Relaxed structures from a DFT study of interstitial H in amorphous InGaZnO4 of low density (5.53 g/cm³)

They can include metastable forms and reference structures, such as a clean host or a free molecule. Learned potentials proposed many of the starting structures, and made any amorphous part.

A periodic cell (Ga24HIn24O96Zn24, charge +1), relaxed in r2SCAN:
169
Lattice="13.19 0 0 0 13.19 0 0 0 13.19" pbc="T T T"
O 1.675 3.638 0.043
In 8.047 4.733 0.194
Zn 8.543 7.632 0.244
O 5.669 0.89 0.329
O 11.341 11.68 0.342
In 11.414 4.674 0.38
Ga 3.158 7.171 0.471
Zn 12.109 7.904 0.536
O 0.361 0.712 0.575
Ga 5.796 9.355 0.611
Zn 9.475 12.575 0.627
O 9.95 1.24 0.717
O 4.44 3.726 0.703
O 10.034 8.78 0.657
O 4.659 7.986 1.157
O 7.432 2.997 1.259
Zn 11.791 1.209 1.468
O 7.701 6.412 1.566
O 0.694 11.152 1.614
O 9.785 4.665 1.717
Zn 1.423 4.449 1.782
O 2.323 6.258 1.804
O 3.374 12.618 1.821
O 12.753 4.715 2.035
Ga 12.097 11.283 1.986
O 8.741 11.472 1.988
Zn 1.489 12.969 1.984
In 6.468 1.276 2.191
O 12.974 7.856 2.236
O 6.761 9.166 2.261
In 9.217 2.678 2.422
Ga 4.238 3.81 2.507
In 9.102 9.522 2.535
In 5.992 7.074 2.659
O 11.614 12.818 2.934
O 11.264 2.432 2.984
Ga 1.276 7.13 3.039
O 2.547 3.597 3.109
O 11.161 10.18 3.137
O 5.226 5.212 3.16
O 6.098 12.626 3.167
O 8.24 1.106 3.3
O 5.409 2.63 3.423
In 9.146 5.896 3.387
Ga 4.3 12.349 3.372
O 0.915 0.81 3.54
O 9.789 7.845 3.499
Ga 11.995 4.054 3.56
Zn 11.689 8.328 3.603
In 8.126 12.337 3.791
Ga 6.102 9.92 3.876
Zn 12.277 1.082 4.106
O 8.372 3.926 4.121
O 2.176 8.329 4.143
O 4.439 10.659 4.055
Ga 6.551 4.396 4.247
O 10.912 5.221 4.445
O 7.202 6.306 4.378
O 3.704 0.464 4.508
O 0.901 5.909 4.48
O 7.768 10.333 4.504
Zn 11.12 11.631 4.51
O 5.419 8.305 4.567
Zn 1.653 4.117 4.722
Ga 1.993 0.936 4.947
O 13.041 3.318 4.969
Zn 3.586 9.191 5.078
O 12.528 8.041 5.345
In 4.778 2.037 5.379
O 9.442 12.1 5.461
Zn 12.141 6.122 5.624
Zn 1.299 7.518 5.623
O 5.873 3.721 5.829
Ga 6.507 7.361 5.762
O 11.665 1.115 5.913
O 2.526 2.585 5.885
O 12.149 11.037 5.962
Zn 9.049 3.755 6.087
O 1.666 12.968 6.337
Ga 12.234 2.766 6.563
O 7.825 8.305 6.668
In 8.404 10.492 6.671
In 10.006 0.341 6.926
O 8.681 1.972 6.937
O 8.162 5.333 6.888
In 11.885 9.163 6.91
O 5.422 6.583 6.989
O 3.423 9.588 7.027
O 4.934 0.836 7.058
O 10.73 6.781 7.121
O 10.793 3.724 7.175
O 6.52 11.22 7.185
Zn 6.305 4.88 7.32
In 0.03 12.096 7.333
O 13.042 5.34 7.358
Ga 8.902 6.934 7.411
O 1.444 7.559 7.476
Ga 1.98 2.881 7.677
O 10.051 9.619 7.733
In 3.184 13.042 7.762
O 0.247 2.329 7.94
Ga 11.327 5.267 8.046
Zn 5.007 10.333 7.975
Ga 2.033 9.157 8.147
O 0.297 10.039 8.11
O 2.388 4.547 8.219
Zn 6.835 12.809 8.151
H 6.755 8.784 8.315
O 8.839 12.336 8.264
Ga 1.258 5.992 8.416
O 11.62 13.076 8.398
Zn 5.156 2.098 8.559
Zn 4.985 7.26 8.724
O 3.095 1.818 8.786
In 8.281 2.3 8.938
O 5.463 3.992 8.891
O 6.083 8.925 9.012
O 3.965 11.606 9.005
O 1.328 12.705 9.018
O 8.953 7.361 9.206
O 6.615 1.114 9.271
O 3.294 6.736 9.477
Ga 10.039 8.945 9.484
In 13.033 0.954 9.587
O 8.234 4.239 9.58
Zn 3.768 4.825 9.58
O 11.742 8.146 9.809
O 11.259 5.251 9.869
O 1.977 9.18 10.02
In 10.087 12.51 10.017
O 6.067 6.386 10.14
O 9.493 1.34 10.246
O 0.801 6.424 10.221
Ga 6.588 4.655 10.286
In 13.031 9.806 10.284
O 11.089 10.666 10.251
In 2.62 11.651 10.592
Ga 2.903 1.815 10.665
Zn 9.507 5.205 10.7
Ga 12.209 6.591 10.724
In 7.461 7.785 10.697
Ga 2.312 7.39 10.921
O 8.901 9.369 10.9
O 1.079 1.951 10.969
O 3.679 3.441 11.014
O 11.742 0.461 11.188
O 3.462 0.28 11.418
O 0.681 11.406 11.444
In 10.357 1.995 11.977
O 6.582 4.056 11.979
O 8.51 6.352 11.956
O 9.073 11.859 11.991
Zn 7.561 10.71 12.132
O 3.29 6.056 12.188
O 9.772 3.977 12.26
In 10.508 10.137 12.272
O 12.566 9.278 12.418
O 11.908 6.388 12.522
O 3.183 10.902 12.481
Zn 12.732 12.595 12.461
Ga 3.281 4.274 12.598
O 2.053 8.221 12.621
O 7.052 8.743 12.598
Ga 0.612 2.262 12.725
Zn 5.868 2.649 12.941
O 12.089 2.803 12.96
In 1.33 10.131 13.109
O 5.927 11.054 13.149
In 4.377 12.505 13.15

A periodic cell (Ga24HIn24O96Zn24, charge +1), relaxed in HSE06:
169
Lattice="13.19 0 0 0 13.19 0 0 0 13.19" pbc="T T T"
O 1.674 3.635 0.05
In 8.044 4.722 0.196
Zn 8.549 7.623 0.233
O 5.684 0.88 0.336
O 11.348 11.664 0.338
In 11.406 4.667 0.386
Ga 3.166 7.183 0.469
Zn 12.135 7.899 0.525
O 0.354 0.72 0.571
O 10.023 8.794 0.642
Ga 5.815 9.343 0.599
Zn 9.48 12.555 0.621
O 9.955 1.226 0.715
O 4.43 3.716 0.7
O 4.681 7.975 1.146
O 7.44 2.994 1.266
Zn 11.783 1.197 1.476
O 7.705 6.401 1.556
O 0.7 11.151 1.588
O 9.781 4.658 1.72
Zn 1.422 4.485 1.773
O 2.311 6.299 1.804
O 3.386 12.621 1.816
O 12.744 4.701 2.024
Ga 12.109 11.282 1.98
O 8.756 11.473 2.015
Zn 1.495 12.972 1.979
In 6.471 1.279 2.193
O 12.969 7.859 2.241
O 6.773 9.158 2.249
In 9.213 2.679 2.432
Ga 4.242 3.807 2.503
In 9.125 9.529 2.513
In 6.005 7.064 2.644
O 11.643 12.819 2.93
O 11.257 2.439 2.981
O 2.552 3.639 3.103
O 5.254 5.201 3.132
Ga 1.275 7.155 3.051
O 11.172 10.188 3.137
O 6.101 12.642 3.172
O 8.243 1.097 3.284
O 5.389 2.611 3.412
In 9.143 5.896 3.374
Ga 4.307 12.35 3.366
O 9.777 7.848 3.467
O 0.927 0.801 3.553
Ga 11.987 4.065 3.555
Zn 11.681 8.327 3.601
In 8.114 12.338 3.796
Ga 6.102 9.901 3.857
O 4.449 10.656 4.034
Zn 12.289 1.103 4.101
O 8.37 3.926 4.124
Ga 6.558 4.404 4.246
O 2.146 8.348 4.174
O 10.907 5.243 4.415
O 7.204 6.305 4.368
O 3.705 0.454 4.509
O 0.887 5.921 4.468
O 5.419 8.293 4.544
O 7.742 10.348 4.511
Zn 11.116 11.649 4.499
Zn 1.637 4.125 4.711
Ga 2.001 0.922 4.957
O 13.024 3.323 4.965
Zn 3.576 9.21 5.073
In 4.76 2.041 5.363
O 12.487 8.056 5.371
O 9.43 12.09 5.464
Zn 1.258 7.496 5.633
Zn 12.067 6.144 5.656
Ga 6.496 7.358 5.749
O 5.845 3.723 5.802
O 11.654 1.117 5.905
O 2.514 2.581 5.882
O 12.164 11.104 5.962
Zn 9.028 3.741 6.116
O 1.681 12.971 6.357
Ga 12.229 2.758 6.558
O 7.827 8.288 6.644
In 8.393 10.457 6.644
In 10.018 0.324 6.925
O 8.121 5.313 6.896
In 11.893 9.252 6.882
O 4.902 0.869 7.045
O 8.703 1.953 6.974
O 5.412 6.599 6.984
O 3.419 9.603 7.033
O 10.687 6.722 7.129
O 10.798 3.715 7.175
O 6.555 11.2 7.241
Zn 6.254 4.878 7.303
O 13.024 5.361 7.372
Ga 8.874 6.907 7.406
In 0.051 12.121 7.351
O 1.472 7.551 7.48
Ga 1.979 2.882 7.673
O 10.055 9.614 7.713
In 3.191 13.063 7.774
O 0.246 2.335 7.935
Zn 5 10.343 7.999
Ga 11.319 5.245 8.064
Ga 2.031 9.155 8.143
O 0.3 10.053 8.1
O 2.369 4.549 8.22
Zn 6.903 12.778 8.207
H 6.742 8.804 8.348
O 8.885 12.348 8.291
Ga 1.244 5.994 8.419
O 11.642 13.096 8.397
Zn 5.168 2.091 8.555
Zn 4.996 7.256 8.737
O 3.09 1.829 8.793
O 5.46 3.988 8.899
In 8.297 2.266 8.966
O 6.066 8.93 9.035
O 3.942 11.624 9.009
O 1.329 12.735 9.028
O 8.937 7.377 9.183
O 6.621 1.107 9.271
O 3.309 6.731 9.501
Ga 10.043 8.929 9.465
In 13.04 0.975 9.589
O 8.239 4.199 9.593
Zn 3.754 4.815 9.578
O 11.738 8.144 9.831
O 11.257 5.248 9.883
O 1.951 9.163 10.009
In 10.121 12.514 10.027
O 6.106 6.376 10.127
O 0.798 6.424 10.225
O 11.103 10.668 10.248
O 9.487 1.32 10.288
Ga 6.596 4.642 10.284
In 13.033 9.798 10.28
In 2.617 11.694 10.599
Ga 2.896 1.825 10.668
Zn 9.51 5.156 10.718
Ga 12.209 6.585 10.732
In 7.486 7.764 10.7
Ga 2.31 7.392 10.918
O 8.924 9.349 10.892
O 1.079 1.953 10.977
O 3.668 3.445 11.022
O 11.756 0.471 11.18
O 3.471 0.299 11.424
O 0.685 11.399 11.43
In 10.361 1.986 11.996
O 6.592 4.049 11.978
O 8.521 6.334 11.957
O 9.083 11.833 11.99
Zn 7.558 10.698 12.105
O 3.273 6.054 12.205
O 9.766 3.956 12.285
In 10.518 10.128 12.257
O 12.579 9.279 12.413
O 11.91 6.373 12.529
O 3.174 10.938 12.469
Zn 12.735 12.593 12.455
Ga 3.272 4.275 12.603
O 2.084 8.244 12.612
O 7.06 8.735 12.579
Ga 0.605 2.27 12.73
Zn 5.865 2.649 12.95
O 12.085 2.817 12.941
In 1.342 10.141 13.087
O 5.919 11.035 13.126
In 4.39 12.507 13.151

A periodic cell (Ga24HIn24O96Zn24, charge +1), relaxed in r2SCAN:
169
Lattice="13.19 0 0 0 13.19 0 0 0 13.19" pbc="T T T"
O 5.882 11.06 0.005
In 8.044 4.75 0.141
Zn 8.464 7.653 0.173
In 11.427 4.702 0.341
O 11.298 11.71 0.33
O 5.663 0.897 0.354
O 0.341 0.672 0.55
Ga 3.068 7.133 0.505
Zn 11.904 7.974 0.491
O 9.962 8.797 0.633
Ga 5.706 9.341 0.598
Zn 9.414 12.609 0.596
O 9.946 1.266 0.685
O 4.432 3.743 0.69
O 4.585 7.955 1.175
O 7.466 3.037 1.255
Zn 11.774 1.17 1.438
O 7.699 6.402 1.55
Zn 1.547 4.081 1.734
O 9.864 4.696 1.717
O 2.198 6.092 1.725
O 0.665 11.105 1.661
O 3.353 12.609 1.844
Ga 12.053 11.291 1.965
O 8.717 11.504 1.976
Zn 1.467 12.942 1.984
O 12.917 4.786 2.108
In 6.526 1.311 2.182
O 12.769 7.775 2.197
O 6.698 9.154 2.254
In 9.247 2.718 2.403
Ga 4.291 3.806 2.502
In 9.032 9.548 2.517
In 5.979 7.08 2.649
Ga 0.669 6.43 2.676
O 11.316 2.462 2.935
O 11.594 12.823 2.928
O 11.12 10.186 3.113
O 2.621 3.507 3.172
O 5.204 5.235 3.17
O 6.122 12.701 3.181
O 8.307 1.126 3.282
O 5.478 2.663 3.425
In 9.127 5.924 3.361
Ga 4.33 12.405 3.373
O 0.914 0.813 3.538
O 9.709 7.881 3.494
Ga 11.993 4.047 3.586
Zn 11.59 8.345 3.636
In 8.137 12.362 3.801
H 1.777 9.437 3.888
Ga 6.094 9.928 3.877
Zn 12.275 1.066 4.089
O 8.402 3.966 4.112
O 4.476 10.741 4.099
Ga 6.562 4.425 4.251
O 2.283 8.73 4.305
O 10.984 5.334 4.359
O 0.942 5.917 4.445
O 7.172 6.329 4.363
O 3.711 0.531 4.474
O 7.763 10.356 4.475
Zn 11.102 11.607 4.514
O 5.402 8.365 4.649
Zn 1.69 4.105 4.757
Ga 2 0.94 4.948
O 13.059 3.347 4.97
O 12.512 8.049 5.315
In 4.798 2.061 5.379
Zn 1.269 7.579 5.435
Zn 3.759 9.413 5.381
O 9.441 12.081 5.472
Zn 12.134 6.134 5.681
O 5.877 3.754 5.827
Ga 6.523 7.393 5.782
O 11.634 1.145 5.877
O 2.523 2.584 5.893
O 12.172 10.987 5.929
Zn 9.037 3.762 6.115
O 1.693 12.929 6.312
O 7.951 8.282 6.535
Ga 12.242 2.761 6.553
In 8.36 10.436 6.693
In 10.004 0.331 6.918
O 8.711 1.989 6.941
O 8.162 5.344 6.867
In 11.846 9.126 6.925
O 4.945 0.816 7.023
O 5.449 6.642 7.036
O 10.835 3.789 7.122
O 10.758 6.812 7.152
O 3.459 9.809 7.234
Zn 6.294 4.92 7.33
O 1.589 7.572 7.314
O 6.504 11.168 7.25
In 0.053 12.035 7.313
O 13.093 5.414 7.365
Ga 8.908 6.934 7.409
Ga 2 2.869 7.694
In 3.227 12.957 7.738
O 10.039 9.631 7.775
O 0.255 2.323 7.917
Ga 11.388 5.285 8.064
O 0.265 9.979 8.107
O 2.431 4.538 8.192
Ga 2.028 9.142 8.157
Zn 6.817 12.774 8.175
O 8.834 12.367 8.27
Ga 1.385 6.06 8.371
Zn 5.149 10.301 8.369
O 11.637 13.051 8.358
Zn 5.146 2.055 8.539
O 3.095 1.766 8.774
O 5.49 3.933 8.85
Zn 4.989 7.388 8.758
In 8.257 2.278 8.939
O 1.337 12.637 8.989
O 8.913 7.315 9.218
O 4.097 11.766 9.153
O 6.604 1.089 9.28
O 3.232 6.738 9.421
In 13.05 0.916 9.536
Zn 3.848 4.865 9.531
O 5.844 8.947 9.483
Ga 9.982 8.898 9.5
O 8.253 4.225 9.55
O 11.701 8.159 9.843
O 11.256 5.256 9.877
O 1.942 9.175 10.031
In 10.067 12.526 10.008
O 5.981 6.29 10.126
O 0.794 6.462 10.172
O 9.487 1.348 10.253
Ga 6.601 4.612 10.259
In 13.002 9.816 10.287
O 11.082 10.715 10.275
Ga 2.91 1.826 10.649
Zn 9.459 5.315 10.635
In 7.284 7.858 10.609
In 2.635 11.665 10.62
Ga 12.224 6.596 10.708
O 1.068 1.966 10.887
Ga 2.303 7.395 10.918
O 8.879 9.346 10.917
O 3.706 3.451 10.972
O 11.761 0.517 11.172
O 0.68 11.407 11.44
O 3.372 0.32 11.518
O 6.62 3.979 11.942
O 8.411 6.374 11.905
In 10.364 2.049 11.954
O 8.998 11.868 11.983
Zn 7.485 10.7 12.119
O 9.797 4.039 12.225
O 3.256 6.063 12.179
In 10.439 10.175 12.249
O 12.516 9.326 12.435
Zn 12.688 12.568 12.416
Ga 3.295 4.279 12.549
O 11.947 6.404 12.519
O 3.155 10.902 12.518
Ga 0.586 2.178 12.642
O 2.003 8.206 12.637
O 6.982 8.755 12.599
Zn 5.849 2.63 12.916
O 12.112 2.828 12.999
In 1.299 10.124 13.11
O 1.72 3.502 13.154
In 4.352 12.517 13.178

A periodic cell (Ga24HIn24O96Zn24, charge +1), relaxed in HSE06:
169
Lattice="13.19 0 0 0 13.19 0 0 0 13.19" pbc="T T T"
O 5.864 11.045 0.002
In 8.035 4.741 0.137
Zn 8.474 7.647 0.149
In 11.416 4.703 0.345
O 11.303 11.694 0.326
O 5.672 0.889 0.365
O 0.335 0.68 0.546
Ga 3.073 7.143 0.503
Zn 11.908 7.979 0.481
O 9.96 8.808 0.618
Ga 5.724 9.327 0.591
Zn 9.424 12.589 0.594
O 9.954 1.253 0.687
O 4.422 3.738 0.686
O 4.606 7.941 1.164
O 7.477 3.031 1.256
Zn 11.771 1.162 1.447
O 7.708 6.392 1.534
O 0.669 11.102 1.635
Zn 1.549 4.115 1.727
O 9.869 4.687 1.725
O 2.181 6.123 1.721
O 3.365 12.606 1.846
Ga 12.063 11.29 1.958
O 8.725 11.501 1.998
Zn 1.472 12.94 1.983
O 12.911 4.796 2.107
In 6.531 1.311 2.184
O 12.754 7.777 2.199
O 6.71 9.141 2.246
In 9.245 2.717 2.408
Ga 4.297 3.803 2.497
In 9.054 9.551 2.496
In 5.999 7.068 2.629
Ga 0.656 6.44 2.676
O 11.312 2.474 2.933
O 11.623 12.823 2.925
O 5.234 5.225 3.139
O 11.13 10.195 3.115
O 2.626 3.542 3.165
O 6.128 12.715 3.193
O 8.313 1.114 3.262
In 9.127 5.921 3.348
O 5.467 2.648 3.413
Ga 4.34 12.402 3.373
O 9.696 7.88 3.463
O 0.927 0.8 3.554
Ga 11.986 4.063 3.581
Zn 11.578 8.344 3.635
In 8.129 12.36 3.806
H 1.757 9.443 3.905
Ga 6.098 9.91 3.862
Zn 12.287 1.089 4.084
O 8.399 3.964 4.107
O 4.492 10.737 4.092
Ga 6.569 4.428 4.244
O 10.978 5.351 4.342
O 7.175 6.325 4.346
O 2.25 8.749 4.345
O 0.928 5.928 4.436
O 3.715 0.524 4.474
O 7.748 10.364 4.48
Zn 11.104 11.626 4.506
O 5.407 8.353 4.628
Zn 1.676 4.111 4.746
Ga 2.011 0.925 4.96
O 13.043 3.35 4.964
O 12.471 8.069 5.344
In 4.781 2.067 5.362
Zn 1.235 7.57 5.448
Zn 3.762 9.409 5.374
O 9.432 12.074 5.474
Zn 12.063 6.16 5.713
O 5.848 3.757 5.798
Ga 6.516 7.381 5.766
O 11.629 1.146 5.87
O 2.512 2.581 5.889
O 12.188 11.055 5.937
Zn 9.022 3.744 6.139
O 1.716 12.929 6.333
Ga 12.24 2.757 6.549
O 7.953 8.258 6.509
In 8.355 10.392 6.661
In 10.019 0.32 6.915
O 8.124 5.32 6.864
In 11.867 9.219 6.908
O 4.913 0.852 7.011
O 8.727 1.969 6.975
O 5.445 6.654 7.029
O 10.836 3.769 7.13
O 10.717 6.75 7.166
O 3.481 9.748 7.245
Zn 6.249 4.915 7.314
O 1.558 7.571 7.329
O 6.554 11.152 7.301
In 0.076 12.07 7.334
O 13.071 5.415 7.377
Ga 8.882 6.9 7.398
Ga 1.999 2.875 7.688
O 10.045 9.616 7.755
In 3.233 12.996 7.759
O 0.257 2.331 7.911
Ga 11.376 5.257 8.082
O 0.279 10.012 8.103
O 2.413 4.545 8.183
Ga 2.03 9.13 8.162
Zn 6.893 12.749 8.224
O 8.886 12.398 8.301
Ga 1.359 6.057 8.376
Zn 5.146 10.298 8.38
O 11.661 13.079 8.358
Zn 5.163 2.055 8.535
O 3.094 1.788 8.782
Zn 4.994 7.383 8.77
O 5.483 3.936 8.855
In 8.279 2.248 8.966
O 1.34 12.684 9.003
O 4.056 11.755 9.14
O 8.887 7.315 9.192
O 6.614 1.085 9.276
O 3.231 6.737 9.432
In 13.055 0.946 9.54
Zn 3.83 4.859 9.524
O 5.853 8.943 9.494
Ga 9.981 8.856 9.473
O 8.249 4.19 9.561
O 11.249 5.255 9.891
O 11.701 8.159 9.852
O 1.905 9.147 10.026
In 10.105 12.54 10.019
O 6.003 6.286 10.125
O 0.788 6.445 10.182
O 9.479 1.334 10.304
Ga 6.603 4.606 10.258
In 13.002 9.816 10.284
O 11.11 10.742 10.283
In 7.293 7.856 10.599
In 2.628 11.717 10.628
Ga 2.905 1.842 10.653
Zn 9.455 5.271 10.652
Ga 12.221 6.593 10.713
O 1.069 1.972 10.899
Ga 2.293 7.391 10.916
O 8.918 9.317 10.904
O 3.694 3.462 10.977
O 11.777 0.54 11.17
O 0.683 11.405 11.428
O 3.397 0.343 11.513
O 6.622 3.971 11.94
O 8.408 6.357 11.899
In 10.369 2.047 11.978
O 9.003 11.842 11.986
Zn 7.475 10.705 12.118
O 9.79 4.024 12.249
O 3.239 6.063 12.191
In 10.446 10.167 12.226
O 12.527 9.327 12.424
Zn 12.686 12.566 12.409
O 11.933 6.396 12.522
O 3.141 10.943 12.505
Ga 0.578 2.188 12.648
Ga 3.288 4.282 12.551
O 2.032 8.227 12.633
O 6.995 8.762 12.582
Zn 5.844 2.629 12.924
O 12.111 2.847 12.992
In 1.306 10.132 13.087
O 1.724 3.496 13.162
In 4.357 12.521 13.184

A periodic cell (Ga24HIn24O96Zn24, charge -1), relaxed in r2SCAN:
169
Lattice="13.19 0 0 0 13.19 0 0 0 13.19" pbc="T T T"
O 1.664 3.661 0.026
Zn 8.481 7.694 0.088
O 5.949 11.142 0.056
In 8.028 4.765 0.154
O 5.623 0.916 0.347
O 11.32 11.677 0.344
In 11.398 4.701 0.372
Ga 3.181 7.211 0.465
Zn 12.07 7.936 0.549
O 0.338 0.728 0.574
Ga 5.843 9.414 0.58
Zn 9.424 12.556 0.613
O 9.927 1.24 0.706
O 4.431 3.763 0.668
O 10.011 8.76 0.652
O 4.68 8.033 1.141
O 7.424 3.02 1.252
Zn 11.758 1.19 1.463
O 7.71 6.451 1.512
O 0.674 11.158 1.619
O 9.778 4.674 1.714
Zn 1.42 4.492 1.76
O 2.327 6.298 1.796
O 3.341 12.616 1.812
O 12.748 4.717 2.024
Ga 12.071 11.283 1.984
Zn 1.463 12.978 1.982
O 8.777 11.499 2.062
In 6.468 1.279 2.184
O 12.961 7.856 2.247
O 6.784 9.179 2.257
In 9.2 2.691 2.412
Ga 4.231 3.828 2.472
In 9.087 9.518 2.502
In 6.005 7.091 2.617
O 11.593 12.812 2.944
O 11.247 2.436 2.975
Ga 1.281 7.157 3.046
O 2.541 3.631 3.086
O 5.231 5.225 3.112
O 11.159 10.17 3.139
O 6.077 12.653 3.188
O 8.235 1.109 3.297
O 5.383 2.636 3.383
In 9.139 5.91 3.367
Ga 4.279 12.349 3.356
O 0.88 0.821 3.535
Ga 11.98 4.059 3.548
O 9.774 7.858 3.499
Zn 11.673 8.32 3.62
In 8.098 12.347 3.847
Ga 6.075 9.917 3.863
O 4.407 10.653 4.027
Zn 12.24 1.076 4.107
O 8.371 3.931 4.11
Ga 6.55 4.419 4.223
O 2.176 8.348 4.16
O 7.191 6.309 4.337
O 10.921 5.255 4.42
O 3.659 0.483 4.452
O 0.909 5.92 4.477
Zn 11.082 11.606 4.522
O 5.405 8.3 4.551
O 7.694 10.368 4.551
Zn 1.637 4.118 4.711
Ga 1.961 0.924 4.943
O 13.021 3.325 4.959
Zn 3.593 9.202 5.132
In 4.729 2.064 5.331
O 12.515 8.04 5.359
O 9.424 12.068 5.505
Zn 12.144 6.113 5.647
Zn 1.29 7.528 5.633
Ga 6.503 7.36 5.748
O 5.834 3.743 5.779
O 11.636 1.105 5.914
O 2.484 2.586 5.855
O 12.132 11.028 5.972
Zn 9.044 3.734 6.11
O 1.647 12.943 6.32
O 7.921 8.242 6.521
Ga 12.231 2.746 6.556
In 8.331 10.414 6.721
O 8.134 5.303 6.847
O 8.708 1.966 6.944
In 11.878 9.157 6.937
In 9.986 0.303 6.965
O 4.83 0.865 6.977
O 5.408 6.578 6.964
O 10.737 6.749 7.13
O 3.448 9.597 7.059
O 10.819 3.742 7.157
Zn 6.275 4.868 7.306
In 0.018 12.088 7.346
O 13.088 5.357 7.39
Ga 8.894 6.89 7.377
O 6.55 11.166 7.394
O 1.422 7.582 7.483
Ga 1.998 2.862 7.67
In 3.19 12.99 7.734
O 10.037 9.578 7.761
O 0.255 2.328 7.926
Ga 11.373 5.257 8.064
O 0.295 10.044 8.12
O 2.437 4.524 8.184
Ga 2.047 9.172 8.155
Zn 5.104 10.206 8.234
Ga 1.349 6.006 8.442
O 8.908 12.335 8.376
O 11.638 13.096 8.407
Zn 5.185 1.976 8.511
Zn 4.961 7.313 8.694
O 3.078 1.779 8.784
O 5.496 3.875 8.836
In 8.223 2.2 8.941
Zn 6.956 12.393 8.866
O 3.92 11.582 9.008
O 1.317 12.702 9.016
O 8.9 7.263 9.185
O 6.58 1.039 9.361
O 3.216 6.69 9.422
O 5.79 8.87 9.399
O 8.263 4.164 9.538
Zn 3.865 4.824 9.524
Ga 10.006 8.821 9.474
In 13.052 0.964 9.588
O 11.746 8.124 9.79
O 11.248 5.246 9.883
O 1.949 9.16 10.029
O 5.989 6.249 10.067
In 10.134 12.519 10.091
Ga 6.619 4.579 10.236
O 0.798 6.398 10.249
O 9.479 1.338 10.282
In 13.018 9.803 10.301
O 11.127 10.692 10.294
H 6.689 11.482 10.324
Zn 9.441 5.289 10.63
In 7.262 7.865 10.562
In 2.618 11.659 10.601
Ga 2.911 1.827 10.652
Ga 12.213 6.581 10.729
Ga 2.313 7.385 10.915
O 8.957 9.258 10.9
O 1.084 1.981 10.967
O 3.681 3.459 10.991
O 11.763 0.512 11.204
O 3.433 0.297 11.443
O 0.683 11.418 11.454
Zn 7.314 10.923 11.742
O 6.62 3.987 11.935
O 8.375 6.363 11.873
In 10.335 2.047 11.98
O 9.061 11.837 12.005
O 9.769 4.042 12.237
O 3.302 6.087 12.183
In 10.427 10.131 12.256
O 12.556 9.29 12.432
O 11.898 6.414 12.529
O 7.009 8.811 12.509
O 3.175 10.899 12.486
Zn 12.704 12.585 12.461
Ga 3.267 4.299 12.562
O 2.048 8.229 12.621
Ga 0.595 2.275 12.72
Zn 5.852 2.649 12.924
O 12.076 2.831 12.957
In 1.316 10.136 13.109
In 4.364 12.505 13.154
